Relaxed structures from a DFT study of these cases:
- HfCl4 adsorbed on a full inhibitor layer of 2,2,6,6-tetramethyl-3,5-heptanedione (enol) (bound by Hthd + OH* → C11H19O2* + H2O; 1.4 per nm²) on amorphous SiO2 with 4.1 OH per nm²
- the reaction O-H* + HfCl4 → O-HfCl3* + HCl at a full inhibitor layer of 2,2,6,6-tetramethyl-3,5-heptanedione (enol) (bound by Hthd + OH* → C11H19O2* + H2O; 1.4 per nm²) on amorphous SiO2 with 4.1 OH per nm²
- the reaction [C11H19O2]* + HfCl4 → Cl* + [C11H19O2]HfCl3 at a full inhibitor layer of 2,2,6,6-tetramethyl-3,5-heptanedione (enol) (bound by Hthd + OH* → C11H19O2* + H2O; 1.4 per nm²) on amorphous SiO2 with 4.1 OH per nm²
- HfCl4 adsorbed on a full inhibitor layer of 2,2,6,6-tetramethyl-3,5-heptanedione (enol) (bound by Hthd + OH* → C11H19O2* + H2O; 1.4 per nm²), less one molecule per cell, on amorphous SiO2 with 4.1 OH per nm²
- the reaction O-H* + HfCl4 → O-HfCl3* + HCl at a full inhibitor layer of 2,2,6,6-tetramethyl-3,5-heptanedione (enol) (bound by Hthd + OH* → C11H19O2* + H2O; 1.4 per nm²), less one molecule per cell, on amorphous SiO2 with 4.1 OH per nm²

They can include metastable forms and reference structures, such as a clean host or a free molecule. Learned potentials proposed many of the starting structures, and made any amorphous part.

A slab (C22H48O62Si29), relaxed in r2SCAN+rVV10 with the first 34 atoms held:
161
Lattice="12.0481 0 0 -0.1842 12.0409 0 0 0 30" pbc="T T F"
H 6.495 8.504 6
H 1.397 2.37 6.221
H 5.891 4.253 6.189
H 11.44 11.547 6.236
O 0.269 11.591 6.618
O 0.771 2.226 6.933
O 8.161 3.645 7.092
H 10.633 4.226 7.212
Si 6.606 3.958 7.436
Si 6.571 8.685 7.449
Si 0.771 0.764 7.654
O 7.192 10.182 7.744
H 2.94 4.14 7.884
Si 9.444 3.98 8.027
O 5.941 2.668 8.148
O 7.549 7.546 8.092
O 5.076 8.57 8.086
O 2.237 0.405 8.21
O 6.488 5.182 8.481
O 9.145 0.083 8.704
O 11.695 0.874 8.784
O 9.067 5.368 8.81
O 3.884 10.753 8.875
O 9.703 2.679 8.951
Si 7.654 6.183 8.968
Si 7.948 10.878 9.001
Si 3.326 0.06 9.346
Si 10.2 1.178 9.301
Si 4.285 9.267 9.312
O 8.806 9.659 9.647
O 2.968 8.441 9.835
O 6.863 11.426 10.101
O 5.329 9.28 10.562
O 2.308 11.819 10.685
Si 2.994 4.287 9.336
O 3.015 5.886 9.467
O 4.477 1.156 9.658
Si 5.363 2.513 9.665
O 4.359 3.727 9.994
O 1.765 3.614 10.163
O 7.312 6.457 10.524
Si 2.86 7.02 10.572
O 6.544 2.627 10.78
O 10.321 1.07 10.898
Si 9.186 9.491 11.223
O 1.424 6.791 11.296
O 10.661 10.038 11.503
O 4.14 7.034 11.582
O 11.731 3.199 11.654
Si 1.294 3.302 11.689
O 8.998 7.978 11.744
Si 7.081 11.501 11.705
O 9.047 3.15 11.808
Si 4.969 8.405 11.918
Si 10.432 2.277 11.99
Si 7.591 2.453 12.013
Si 7.658 7.087 11.962
Si 2.013 0.301 12.128
O 7.908 0.869 12.1
O 8.152 10.367 12.111
O 2.016 1.931 12.209
O 0.325 11.847 12.338
O 6.403 7.973 12.524
O 1.725 4.57 12.653
O 5.813 11.307 12.691
Si 1.211 6.116 12.757
Si 11.427 10.637 12.795
O 3.978 9.248 12.876
O 7.943 5.958 13.073
O 0.292 9.375 13.271
O 2.75 11.623 13.258
O 10.632 1.673 13.438
O 11.751 6.11 13.362
O 7.018 2.84 13.476
O 1.957 7.193 13.743
O 10.421 11.228 13.918
Si 3.373 10.294 13.954
H 5.27 5.798 14.144
Si 1.159 8.511 14.323
H 7.896 10.234 14.261
Si 5.937 11.324 14.342
Si 8.493 5.918 14.591
Si 10.245 0.635 14.692
O 9.712 6.974 14.728
Si 7.303 1.973 14.85
H 3.679 5.407 14.794
O 7.135 10.366 14.837
O 6.202 0.789 14.871
O 8.755 1.28 14.928
H 2.591 1.421 14.895
O 8.932 4.397 14.947
Si 11.273 6.58 14.853
O 2.276 9.529 14.89
O 4.554 10.742 14.942
H 1.418 2.748 15.006
H 5.028 4.279 15.022
C 4.751 5.334 14.982
H 9.839 4.29 15.272
O 0.083 7.876 15.369
H 5.31 8.004 15.385
O 11.556 1.307 15.595
C 2.157 2.169 15.558
O 7.27 6.424 15.552
H 2.96 2.84 15.87
O 11.477 5.325 15.87
H 3.674 7.648 15.963
O 6.94 2.831 16.173
C 4.735 7.539 16.186
O 9.676 11.616 16.178
H 7.497 3.603 16.311
C 5.07 6.042 16.311
C 0.319 0.703 16.423
C 6.555 5.953 16.574
H 9.373 8.595 16.569
H 10.968 5.458 16.698
C 1.54 1.517 16.8
H 8.12 9.795 16.893
H 2.724 11.863 16.909
C 10.524 11.099 16.97
C 11.863 11.534 17.003
H 4.95 8.074 17.114
H 0.321 3.273 17.213
H 3.175 5.51 17.158
C 8.925 9.218 17.343
C 4.231 5.417 17.422
O 9.393 5.896 17.375
C 2.597 0.676 17.514
H 4.458 4.354 17.54
H 3.481 1.293 17.687
C 1.025 2.627 17.739
C 7.101 5.489 17.734
H 0.52 11.056 17.659
H 11.628 8.719 17.895
C 9.969 10.127 17.997
H 1.87 3.237 18.065
C 8.499 5.436 18.093
H 8.506 8.552 18.101
H 4.378 5.921 18.381
H 2.249 0.314 18.484
H 9.062 2.794 18.472
H 6.401 5.096 18.453
H 0.539 2.207 18.623
C 11.06 9.274 18.645
H 8.487 11.599 18.616
H 10.949 4.426 18.9
H 7.445 3.102 19.099
C 9.284 11.004 19.064
H 11.752 9.868 19.246
C 8.507 3.26 19.29
H 10.587 8.549 19.31
C 8.86 4.751 19.418
H 9.999 11.676 19.546
C 10.356 4.899 19.684
H 10.648 5.949 19.736
H 8.848 10.358 19.83
H 8.77 2.743 20.216
H 6.999 5.231 20.48
H 10.608 4.42 20.632
C 8.074 5.384 20.575
H 8.261 6.459 20.634
H 8.391 4.933 21.518

A slab (C22Cl4H48HfO62Si29), relaxed in r2SCAN+rVV10 with the first 34 atoms held:
166
Lattice="12.0481 0 0 -0.1842 12.0409 0 0 0 30" pbc="T T F"
H 6.495 8.504 6
H 1.397 2.37 6.221
H 5.891 4.253 6.189
H 11.44 11.547 6.236
O 0.269 11.591 6.618
O 0.771 2.226 6.933
O 8.161 3.645 7.092
H 10.633 4.226 7.212
Si 6.606 3.958 7.436
Si 6.571 8.685 7.449
Si 0.771 0.764 7.654
O 7.192 10.182 7.744
H 2.94 4.14 7.884
Si 9.444 3.98 8.027
O 5.941 2.668 8.148
O 7.549 7.546 8.092
O 5.076 8.57 8.086
O 2.237 0.405 8.21
O 6.488 5.182 8.481
O 9.145 0.083 8.704
O 11.695 0.874 8.784
O 9.067 5.368 8.81
O 3.884 10.753 8.875
O 9.703 2.679 8.951
Si 7.654 6.183 8.968
Si 7.948 10.878 9.001
Si 3.326 0.06 9.346
Si 10.2 1.178 9.301
Si 4.285 9.267 9.312
O 8.806 9.659 9.647
O 2.968 8.441 9.835
O 6.863 11.426 10.101
O 5.329 9.28 10.562
O 2.308 11.819 10.685
Si 2.995 4.292 9.348
O 2.976 5.887 9.507
O 4.48 1.162 9.666
Si 5.371 2.516 9.667
O 4.375 3.738 9.994
O 1.784 3.601 10.188
O 7.303 6.459 10.519
Si 2.834 7.032 10.609
O 6.585 2.645 10.765
O 10.316 1.057 10.9
Si 9.218 9.482 11.208
O 1.417 6.798 11.377
O 10.715 9.991 11.434
O 4.138 7.044 11.593
O 11.755 3.17 11.674
Si 1.32 3.301 11.72
O 9.019 7.964 11.718
Si 7.105 11.471 11.709
Si 7.658 7.119 11.941
Si 4.968 8.416 11.917
Si 10.503 2.205 12.031
Si 7.609 2.427 12.008
O 9.106 3.114 11.956
Si 2.027 0.305 12.134
O 7.921 0.855 12.083
O 8.202 10.37 12.085
O 2.042 1.933 12.239
O 0.332 11.852 12.303
O 6.417 8.01 12.506
O 1.716 4.568 12.69
Si 11.483 10.589 12.724
O 5.85 11.294 12.715
Si 1.2 6.111 12.847
O 3.984 9.265 12.867
O 7.906 5.975 13.054
O 0.423 9.373 13.153
O 2.766 11.643 13.265
O 10.762 1.59 13.471
O 7.027 2.83 13.467
O 11.772 6.083 13.537
H 9.311 3.941 13.731
O 1.98 7.182 13.812
O 10.433 11.116 13.84
H 5.616 6.415 14.037
Si 3.396 10.314 13.951
H 5.711 4.655 14.209
H 4.147 5.47 14.203
Si 1.194 8.541 14.307
Si 5.979 11.317 14.366
C 5.183 5.551 14.532
Si 8.579 5.89 14.509
Si 10.273 0.486 14.647
O 9.295 4.414 14.583
O 9.665 7.066 14.686
O 8.824 1.29 14.837
Si 7.364 1.964 14.828
O 7.172 10.362 14.842
O 6.262 0.79 14.899
O 2.313 9.542 14.884
O 4.583 10.746 14.936
Si 11.229 6.712 14.971
H 7.984 10.714 15.25
H 2.051 1.372 15.251
O 0.041 8.051 15.325
O 11.631 0.852 15.617
O 7.607 6.042 15.794
H 9.852 3.726 15.888
C 5.198 5.716 16.046
H 3.52 7.065 15.969
H 5.08 7.906 15.988
O 9.384 11.439 16.013
H 1.386 2.773 16.105
O 7.136 2.966 16.076
C 1.962 1.853 16.225
H 3.413 4.553 16.237
O 11.285 5.741 16.232
C 4.521 7.061 16.401
H 4.9 3.608 16.458
H 2.028 11.125 16.467
H 2.962 2.121 16.565
C 6.604 5.781 16.608
C 4.413 4.558 16.67
H 7.982 9.27 16.718
C 11.991 0.499 16.823
H 7.8 2.975 16.773
Cl 10.119 3.215 17.119
H 7.045 11.648 17.141
C 9.745 11.338 17.242
C 1.326 0.924 17.256
C 1.988 11.686 17.397
H 4.43 7.194 17.48
H 4.284 4.659 17.748
C 8.397 9.294 17.723
C 10.98 11.821 17.664
H 3.007 11.971 17.669
H 9.281 8.658 17.759
C 6.794 5.745 17.966
C 7.479 11.611 18.138
Cl 1.514 5.123 18.233
Hf 11.233 5.618 18.203
C 8.735 10.72 18.188
H 1.593 11.027 18.172
O 9.122 5.991 18.302
H 7.649 8.877 18.401
H 7.895 0.589 18.457
H 5.88 5.625 18.523
C 1.262 1.616 18.626
H 0.605 2.482 18.62
H 11.307 11.635 18.672
C 7.942 5.984 18.76
H 6.729 11.205 18.82
H 2.263 1.966 18.886
Cl 11.616 7.848 18.865
H 0.931 0.936 19.412
C 9.241 10.683 19.63
H 10.123 10.05 19.737
H 6.463 7.995 20.002
H 9.472 11.683 20.002
Cl 10.978 4.133 20.111
H 5.504 6.528 20.225
C 7.689 6.196 20.257
H 8.457 10.268 20.266
H 6.614 4.296 20.434
C 6.425 7.033 20.515
H 9.069 7.862 20.465
H 8.366 4.167 20.713
C 7.486 4.792 20.865
H 9.777 6.301 20.886
C 8.869 6.896 20.927
H 6.358 7.229 21.587
H 7.32 4.898 21.939
H 8.628 7.062 21.979

A slab (C22Cl3H47HfO62Si29), relaxed in r2SCAN+rVV10 with the first 34 atoms held:
164
Lattice="12.0481 0 0 -0.1842 12.0409 0 0 0 30" pbc="T T F"
H 6.495 8.504 6
H 1.397 2.37 6.221
H 5.891 4.253 6.189
H 11.44 11.547 6.236
O 0.269 11.591 6.618
O 0.771 2.226 6.933
O 8.161 3.645 7.092
H 10.633 4.226 7.212
Si 6.606 3.958 7.436
Si 6.571 8.685 7.449
Si 0.771 0.764 7.654
O 7.192 10.182 7.744
H 2.94 4.14 7.884
Si 9.444 3.98 8.027
O 5.941 2.668 8.148
O 7.549 7.546 8.092
O 5.076 8.57 8.086
O 2.237 0.405 8.21
O 6.488 5.182 8.481
O 9.145 0.083 8.704
O 11.695 0.874 8.784
O 9.067 5.368 8.81
O 3.884 10.753 8.875
O 9.703 2.679 8.951
Si 7.654 6.183 8.968
Si 7.948 10.878 9.001
Si 3.326 0.06 9.346
Si 10.2 1.178 9.301
Si 4.285 9.267 9.312
O 8.806 9.659 9.647
O 2.968 8.441 9.835
O 6.863 11.426 10.101
O 5.329 9.28 10.562
O 2.308 11.819 10.685
Si 2.996 4.289 9.343
O 2.984 5.885 9.496
O 4.479 1.161 9.665
Si 5.37 2.516 9.668
O 4.371 3.736 9.994
O 1.78 3.597 10.174
O 7.318 6.456 10.526
Si 2.837 7.029 10.596
O 6.572 2.649 10.774
O 10.315 1.056 10.898
Si 9.206 9.491 11.213
O 1.408 6.797 11.341
O 10.701 10.007 11.442
O 4.129 7.04 11.595
O 11.746 3.175 11.656
Si 1.31 3.296 11.702
O 9.018 7.975 11.733
Si 7.097 11.484 11.711
O 9.092 3.126 11.923
Si 4.967 8.41 11.915
Si 10.484 2.221 12.014
Si 7.601 2.439 12.016
Si 7.666 7.114 11.954
Si 2.021 0.304 12.13
O 7.919 0.866 12.077
O 8.183 10.371 12.089
O 2.032 1.933 12.234
O 0.328 11.851 12.307
O 6.407 7.986 12.51
O 1.715 4.567 12.666
Si 11.468 10.6 12.734
O 5.841 11.325 12.722
Si 1.19 6.106 12.803
O 3.983 9.27 12.858
O 7.937 5.993 13.08
O 0.39 9.37 13.171
O 2.759 11.637 13.258
O 10.732 1.607 13.453
O 7.03 2.846 13.478
O 11.748 6.079 13.465
H 9.308 3.881 13.813
O 1.962 7.169 13.783
Si 3.39 10.31 13.946
O 10.432 11.137 13.855
H 5.702 5.358 13.974
H 3.97 5.351 14.284
Si 1.18 8.527 14.299
Si 5.958 11.368 14.376
Si 8.57 5.809 14.547
Si 10.254 0.516 14.638
O 9.225 4.34 14.662
C 4.945 5.146 14.727
O 8.783 1.246 14.818
O 6.21 0.844 14.911
Si 7.356 1.987 14.852
Si 11.284 6.622 14.95
O 9.695 6.931 14.854
H 5.783 7.817 14.929
O 2.307 9.523 14.874
O 7.16 10.43 14.866
O 4.571 10.758 14.932
H 4.995 4.086 14.979
H 4.027 7.651 15.111
O 0.049 7.986 15.319
H 7.968 10.786 15.278
H 1.565 2.336 15.39
H 2.189 0.008 15.586
O 11.571 0.953 15.617
C 4.987 7.508 15.605
O 7.48 6.018 15.736
C 5.102 6.015 15.982
O 9.401 11.439 16.035
O 11.577 5.565 16.14
O 7.186 2.912 16.168
C 1.553 2.468 16.472
H 3.029 5.743 16.459
H 5.02 8.146 16.491
H 8.024 3.173 16.575
C 6.482 5.87 16.566
C 2.286 0.101 16.665
H 0.801 3.217 16.71
C 11.962 0.614 16.816
H 2.527 2.845 16.786
H 7.844 9.389 16.776
H 3.301 0.442 16.883
C 3.99 5.663 16.971
H 1.953 11.162 17.12
C 1.279 1.141 17.188
H 4.086 4.638 17.336
C 9.787 11.343 17.25
H 7.114 11.781 17.273
H 9.165 8.656 17.701
C 8.329 9.352 17.748
C 11.022 11.86 17.652
H 3.958 6.343 17.824
Cl 10.12 3.122 17.921
C 6.703 5.722 17.918
Hf 11.065 5.389 17.984
O 9.043 5.87 17.999
C 8.791 10.738 18.225
C 7.595 11.712 18.248
H 8.093 0.674 18.547
H 5.824 5.596 18.526
H 7.6 8.966 18.466
C 7.937 5.693 18.593
Cl 11.444 7.67 18.623
C 1.44 1.279 18.703
H 11.365 11.694 18.657
H 2.395 1.762 18.914
H 6.858 11.35 18.968
H 0.651 1.892 19.138
H 1.45 0.304 19.194
Cl 0.868 4.687 19.288
C 9.36 10.626 19.64
H 10.225 9.963 19.677
H 7.759 3.292 19.883
H 9.637 11.603 20.042
H 6.198 4.102 20.068
C 7.929 5.452 20.101
H 9.912 4.561 20.271
H 8.591 10.208 20.293
C 7.239 4.107 20.388
H 6.125 6.659 20.432
H 9.888 6.348 20.468
H 7.642 7.56 20.58
C 9.349 5.418 20.659
C 7.158 6.601 20.775
H 7.263 3.92 21.464
H 9.314 5.282 21.741
H 7.148 6.437 21.855

A slab (C22Cl4H48HfO62Si29), relaxed in r2SCAN+rVV10 with the first 34 atoms held:
166
Lattice="12.0481 0 0 -0.1842 12.0409 0 0 0 30" pbc="T T F"
H 6.495 8.504 6
H 1.397 2.37 6.221
H 5.891 4.253 6.189
H 11.44 11.547 6.236
O 0.269 11.591 6.618
O 0.771 2.226 6.933
O 8.161 3.645 7.092
H 10.633 4.226 7.212
Si 6.606 3.958 7.436
Si 6.571 8.685 7.449
Si 0.771 0.764 7.654
O 7.192 10.182 7.744
H 2.94 4.14 7.884
Si 9.444 3.98 8.027
O 5.941 2.668 8.148
O 7.549 7.546 8.092
O 5.076 8.57 8.086
O 2.237 0.405 8.21
O 6.488 5.182 8.481
O 9.145 0.083 8.704
O 11.695 0.874 8.784
O 9.067 5.368 8.81
O 3.884 10.753 8.875
O 9.703 2.679 8.951
Si 7.654 6.183 8.968
Si 7.948 10.878 9.001
Si 3.326 0.06 9.346
Si 10.2 1.178 9.301
Si 4.285 9.267 9.312
O 8.806 9.659 9.647
O 2.968 8.441 9.835
O 6.863 11.426 10.101
O 5.329 9.28 10.562
O 2.308 11.819 10.685
Si 3.014 4.275 9.34
O 3.026 5.875 9.465
O 4.481 1.154 9.661
Si 5.381 2.503 9.668
O 4.384 3.724 10.003
O 1.796 3.584 10.168
O 7.322 6.423 10.53
Si 2.852 7.015 10.562
O 6.593 2.607 10.754
O 10.332 1.064 10.903
Si 9.188 9.488 11.22
O 1.399 6.772 11.254
O 10.661 10.019 11.536
O 11.738 3.193 11.639
O 4.126 7.032 11.58
Si 1.298 3.282 11.687
O 9.009 7.969 11.721
Si 7.076 11.505 11.701
O 9.088 3.11 11.908
Si 7.67 7.084 11.95
Si 4.974 8.393 11.913
Si 10.481 2.235 12.035
Si 7.609 2.438 12.019
Si 2.008 0.266 12.143
O 7.936 0.855 12.111
O 8.13 10.348 12.097
O 1.985 1.902 12.235
O 0.342 11.762 12.396
O 6.414 7.963 12.489
O 1.711 4.57 12.639
Si 1.19 6.121 12.727
O 5.794 11.361 12.674
O 4.024 9.239 12.898
Si 11.382 10.605 12.863
O 7.987 6.008 13.11
O 2.784 11.599 13.241
O 6.94 2.851 13.433
O 11.751 6.105 13.388
O 0.191 9.337 13.421
O 10.826 1.603 13.462
O 1.963 7.21 13.671
O 10.306 11.196 13.929
H 3.801 5.394 13.966
Si 3.409 10.287 13.963
H 7.83 10.099 14.06
H 4.844 3.093 14.301
Si 5.972 11.307 14.322
H 3.118 2.812 14.396
Si 1.183 8.477 14.363
Si 10.159 0.629 14.671
H 5.394 5.312 14.697
Si 8.4 6.222 14.658
O 7.113 10.238 14.688
O 8.856 1.634 14.782
Si 7.308 2.051 14.833
O 9.77 7.079 14.8
O 6.376 0.735 14.914
C 4.334 5.433 14.914
Si 11.29 6.564 14.893
O 2.313 9.503 14.884
O 4.573 10.787 14.948
C 4.013 2.988 14.993
H 1.811 4.51 15.222
O 8.629 4.758 15.312
H 4.181 6.412 15.368
H 1.872 11.974 15.432
O 0.219 7.742 15.456
H 4.2 2.112 15.603
Cl 6.983 7.298 15.609
H 1.77 1.637 15.737
O 11.406 0.875 15.805
C 3.855 4.288 15.796
H 9.484 4.649 15.762
O 11.251 5.294 15.919
O 8.994 11.724 16.009
O 6.907 2.917 16.136
H 0.008 4.8 16.092
C 2.057 0.698 16.204
H 7.418 3.741 16.185
C 2.371 4.516 16.163
H 3.073 0.773 16.589
C 11.814 0.001 16.715
H 2.233 5.479 16.663
H 1.989 3.723 16.807
H 6.718 10.346 16.984
C 9.464 11.108 17.001
C 4.585 4.281 17.131
C 10.858 11.024 17.194
C 1.104 0.314 17.326
O 5.271 5.315 17.412
H 8.478 8.572 17.453
H 1.512 10.264 17.459
H 6.947 12.007 17.55
H 3.975 2.315 17.734
H 0.34 2.308 17.758
C 7.083 10.955 17.808
H 11.252 10.398 17.974
C 4.447 3.228 18.059
C 8.544 10.645 18.115
C 1.496 11.157 18.086
C 0.869 1.505 18.274
C 8.737 9.141 18.344
H 2.525 11.369 18.369
Cl 8.405 5.649 18.454
Cl 5.015 8.09 18.525
H 1.821 1.903 18.63
H 9.761 8.891 18.629
H 6.48 10.725 18.688
H 4.882 0.563 18.78
H 0.942 10.938 19
H 0.274 1.204 19.139
Hf 6.201 6.12 19.107
H 9.099 0.445 19.241
H 8.084 8.827 19.163
C 4.975 3.295 19.332
C 8.958 11.405 19.392
H 7.084 1.674 19.546
H 3.377 0.965 19.632
C 4.455 0.853 19.742
H 9.966 11.143 19.717
O 5.473 4.399 19.817
H 8.264 11.142 20.193
C 5.086 2.127 20.287
H 4.628 0.032 20.44
C 6.596 1.898 20.496
H 7.069 2.776 20.936
H 6.74 1.048 21.166
Cl 6.587 6.822 21.337
H 3.359 2.681 21.496
C 4.43 2.507 21.622
H 4.882 3.406 22.039
H 4.559 1.689 22.333

A slab (C11ClH29O60Si29), relaxed in r2SCAN+rVV10 with the first 34 atoms held:
130
Lattice="12.0481 0 0 -0.1842 12.0409 0 0 0 30" pbc="T T F"
H 6.495 8.504 6
H 1.397 2.37 6.221
H 5.891 4.253 6.189
H 11.44 11.547 6.235
O 0.269 11.591 6.618
O 0.771 2.226 6.933
O 8.161 3.645 7.092
H 10.633 4.226 7.212
Si 6.606 3.958 7.436
Si 6.571 8.685 7.449
Si 0.771 0.764 7.654
O 7.192 10.182 7.744
H 2.94 4.14 7.884
Si 9.444 3.98 8.027
O 5.941 2.668 8.148
O 7.549 7.546 8.092
O 5.076 8.57 8.086
O 2.237 0.405 8.21
O 6.488 5.182 8.481
O 9.145 0.083 8.704
O 11.695 0.874 8.784
O 9.067 5.368 8.81
O 3.884 10.753 8.875
O 9.703 2.679 8.951
Si 7.654 6.183 8.968
Si 7.948 10.878 9.001
Si 3.326 0.06 9.346
Si 10.2 1.178 9.301
Si 4.285 9.267 9.312
O 8.806 9.659 9.647
O 2.968 8.441 9.835
O 6.863 11.426 10.101
O 5.329 9.28 10.562
O 2.308 11.819 10.685
Si 2.999 4.287 9.335
O 3.031 5.886 9.451
O 4.476 1.155 9.658
Si 5.363 2.511 9.664
O 4.36 3.724 9.995
O 1.771 3.623 10.17
O 7.313 6.46 10.52
Si 2.869 7.016 10.559
O 6.546 2.627 10.772
O 10.311 1.064 10.899
Si 9.19 9.497 11.223
O 1.42 6.783 11.256
O 10.667 10.035 11.516
O 11.717 3.196 11.624
O 4.142 7.029 11.575
Si 1.278 3.296 11.685
O 9.006 7.982 11.743
Si 7.08 11.501 11.708
O 9.039 3.149 11.814
Si 4.975 8.397 11.917
Si 10.423 2.276 11.986
Si 7.579 2.456 12.016
Si 7.668 7.09 11.952
Si 2.013 0.291 12.134
O 7.896 0.873 12.104
O 8.16 10.374 12.108
O 1.998 1.926 12.216
O 0.328 11.831 12.356
O 6.411 7.961 12.518
O 1.664 4.572 12.663
Si 1.174 6.128 12.714
O 5.822 11.298 12.706
Si 11.412 10.638 12.819
O 3.98 9.238 12.872
O 7.994 5.942 13.037
O 11.695 6.174 13.289
O 0.248 9.372 13.337
O 2.749 11.608 13.265
O 10.653 1.689 13.437
O 6.987 2.86 13.465
O 1.934 7.179 13.713
O 10.394 11.248 13.926
Si 3.381 10.276 13.958
Si 1.155 8.486 14.337
H 7.972 10.361 14.387
Si 5.945 11.327 14.36
Si 8.444 5.872 14.578
Si 10.222 0.665 14.69
Si 11.266 6.539 14.826
O 6.196 0.799 14.873
O 8.738 1.334 14.89
H 2.47 1.397 14.944
Si 7.272 2.009 14.851
O 9.692 6.879 14.862
O 2.288 9.493 14.89
O 7.143 10.378 14.877
O 4.562 10.727 14.944
O 8.907 4.371 14.976
H 1.352 2.75 15.071
H 9.803 4.289 15.34
O 0.099 7.797 15.382
O 11.543 1.309 15.601
C 2.086 2.16 15.621
H 0.242 4.754 15.765
O 11.451 5.221 15.781
Cl 6.883 6.428 15.75
H 2.925 2.799 15.903
O 6.906 2.869 16.169
O 9.593 11.666 16.158
H 7.403 3.686 16.254
C 0.223 0.753 16.533
H 8.762 9.15 16.454
C 1.483 1.524 16.878
H 2.6 11.815 16.922
H 10.335 8.523 16.983
C 10.338 11.241 17.093
C 11.667 11.683 17.23
C 9.403 8.979 17.317
H 0.241 3.24 17.436
C 2.534 0.635 17.545
H 7.695 11.077 17.636
H 3.449 1.213 17.69
C 1.042 2.63 17.858
H 8.895 8.279 17.985
H 0.25 11.272 17.998
H 1.895 3.275 18.082
C 9.674 10.29 18.07
H 2.211 0.28 18.525
C 8.339 10.918 18.5
H 0.679 2.201 18.794
H 11.476 9.513 19.028
H 8.494 11.875 19.002
H 7.836 10.243 19.195
C 10.541 10.009 19.296
H 10.774 10.922 19.847
H 9.998 9.343 19.968

A slab (C11Cl4H30HfO61Si29), relaxed in r2SCAN+rVV10 with the first 34 atoms held:
136
Lattice="12.0481 0 0 -0.1842 12.0409 0 0 0 27.5" pbc="T T F"
H 6.495 8.504 6
H 1.397 2.37 6.221
H 5.891 4.253 6.189
H 11.44 11.547 6.235
O 0.269 11.591 6.618
O 0.771 2.226 6.933
O 8.161 3.645 7.092
H 10.633 4.226 7.212
Si 6.606 3.958 7.436
Si 6.571 8.685 7.449
Si 0.771 0.764 7.654
O 7.192 10.182 7.743
H 2.94 4.14 7.884
Si 9.444 3.98 8.027
O 5.941 2.668 8.148
O 7.549 7.546 8.092
O 5.076 8.57 8.086
O 2.237 0.405 8.21
O 6.488 5.182 8.481
O 9.145 0.083 8.704
O 11.695 0.874 8.784
O 9.067 5.368 8.81
O 3.884 10.753 8.875
O 9.703 2.679 8.951
Si 7.654 6.183 8.968
Si 7.948 10.878 9
Si 3.326 0.06 9.347
Si 10.2 1.178 9.301
Si 4.285 9.267 9.312
O 8.806 9.659 9.647
O 2.968 8.441 9.835
O 6.863 11.426 10.101
O 5.329 9.28 10.562
O 2.308 11.819 10.685
Si 2.995 4.29 9.339
O 3.016 5.887 9.468
O 4.479 1.156 9.663
Si 5.358 2.515 9.656
O 4.364 3.73 9.995
O 1.777 3.606 10.172
O 7.299 6.473 10.51
Si 2.861 7.021 10.577
O 6.572 2.647 10.741
O 10.307 1.048 10.9
Si 9.203 9.502 11.221
O 1.426 6.785 11.297
O 10.682 10.036 11.508
O 4.146 7.036 11.58
O 11.75 3.158 11.652
Si 1.317 3.294 11.702
O 9.015 7.982 11.725
Si 7.085 11.487 11.716
O 9.081 3.144 11.861
Si 7.67 7.108 11.935
Si 4.978 8.401 11.924
Si 10.466 2.236 11.991
Si 7.599 2.454 11.971
Si 2.021 0.293 12.136
O 7.894 0.878 12.096
O 8.173 10.378 12.096
O 2.036 1.924 12.225
O 0.324 11.854 12.344
O 6.419 7.968 12.525
O 1.699 4.568 12.66
O 5.841 11.315 12.741
Si 1.197 6.119 12.763
Si 11.441 10.63 12.807
O 4.005 9.246 12.893
O 7.999 5.936 12.989
O 11.724 6.138 13.346
O 0.302 9.383 13.309
O 2.749 11.599 13.256
O 7.026 2.898 13.427
O 10.626 1.674 13.464
O 1.952 7.188 13.741
H 9.313 3.804 13.835
O 10.427 11.228 13.924
Si 3.379 10.281 13.969
Si 1.168 8.494 14.352
Si 5.926 11.388 14.394
Si 8.584 5.778 14.471
Si 10.196 0.607 14.686
O 9.226 4.301 14.662
Si 7.275 2.022 14.776
O 9.713 6.877 14.823
O 6.141 0.893 14.876
O 8.709 1.318 14.9
Si 11.305 6.536 14.891
O 2.296 9.506 14.907
O 7.155 10.513 14.938
Cl 4.62 4.485 15.039
O 4.549 10.769 14.952
H 2.344 1.152 15.136
H 1.369 2.627 15.283
O 0.085 7.853 15.385
H 7.917 10.901 15.4
O 7.371 5.981 15.577
O 11.427 1.216 15.688
C 2.014 1.934 15.823
H 11.116 4.549 15.81
O 11.641 5.348 15.931
H 7.22 6.894 15.868
O 7.115 3.033 16.088
O 9.428 11.544 16.101
H 2.897 2.482 16.154
H 8.62 8.999 16.315
C 0.054 0.621 16.642
H 7.911 3.071 16.652
Hf 5.959 4.767 16.972
H 10.121 8.343 16.983
C 1.315 1.337 17.05
C 10.125 11.095 17.079
C 9.175 8.82 17.237
H 2.346 11.57 17.187
C 11.435 11.541 17.29
H 0.191 3.166 17.485
Cl 5.366 6.97 17.583
H 7.421 10.905 17.579
C 2.283 0.407 17.787
H 8.603 8.136 17.869
H 3.206 0.953 17.983
C 0.874 2.482 17.989
C 9.423 10.126 18.01
H -0.027 11.111 18.082
H 1.759 3.047 18.285
Cl 8.017 4.634 18.293
Cl 4.653 3.513 18.449
C 8.081 10.748 18.431
H 1.889 0.076 18.75
H 0.389 2.094 18.886
H 8.229 11.703 18.94
H 11.19 9.317 19.006
H 7.58 10.067 19.121
C 10.25 9.812 19.257
H 10.467 10.711 19.838
H 9.683 9.13 19.892
